Relaxed structures from a DFT study of gaseous PtCl2(CO)2; name: dicarbonyldichloroplatinum

They can include metastable forms and fragments. An ion may have rearranged or come apart. Learned potentials proposed many of the starting structures.

The neutral form of PtCl2(CO)2 (2 C, 2 Cl, 2 O and 1 Pt atoms, singlet), relaxed in ωB97X-D3(BJ):
7
pbc="F F F"
Pt 0.006 -0.017 0.463
Cl -1.171 1.05 2.102
Cl 1.224 -1.187 1.998
C -1.062 1.007 -0.736
O -1.706 1.624 -1.422
C 1.041 -0.955 -0.831
O 1.667 -1.522 -1.575

The cation of PtCl2(CO)2 (2 C, 2 Cl, 2 O and 1 Pt atoms, charge +1, doublet), relaxed in ωB97X-D3(BJ):
7
pbc="F F F"
Pt 0.001 0.001 -0.001
Cl -1.914 1.114 -0.008
Cl 1.915 -1.111 0.005
C -0.558 -0.972 -1.641
O -0.87 -1.519 -2.559
C 0.557 0.971 1.642
O 0.868 1.515 2.562

The anion of PtCl2(CO)2 (2 C, 2 Cl, 2 O and 1 Pt atoms, charge -1, doublet), relaxed in ωB97X-D3(BJ):
7
pbc="F F F"
Pt -0.113 -0.128 0.493
Cl -1.403 0.828 2.208
Cl 1.103 -1.532 2.067
C -1.266 0.876 -0.808
O -1.158 1.782 -1.533
C 1.054 -0.721 -0.818
O 1.782 -1.105 -1.607
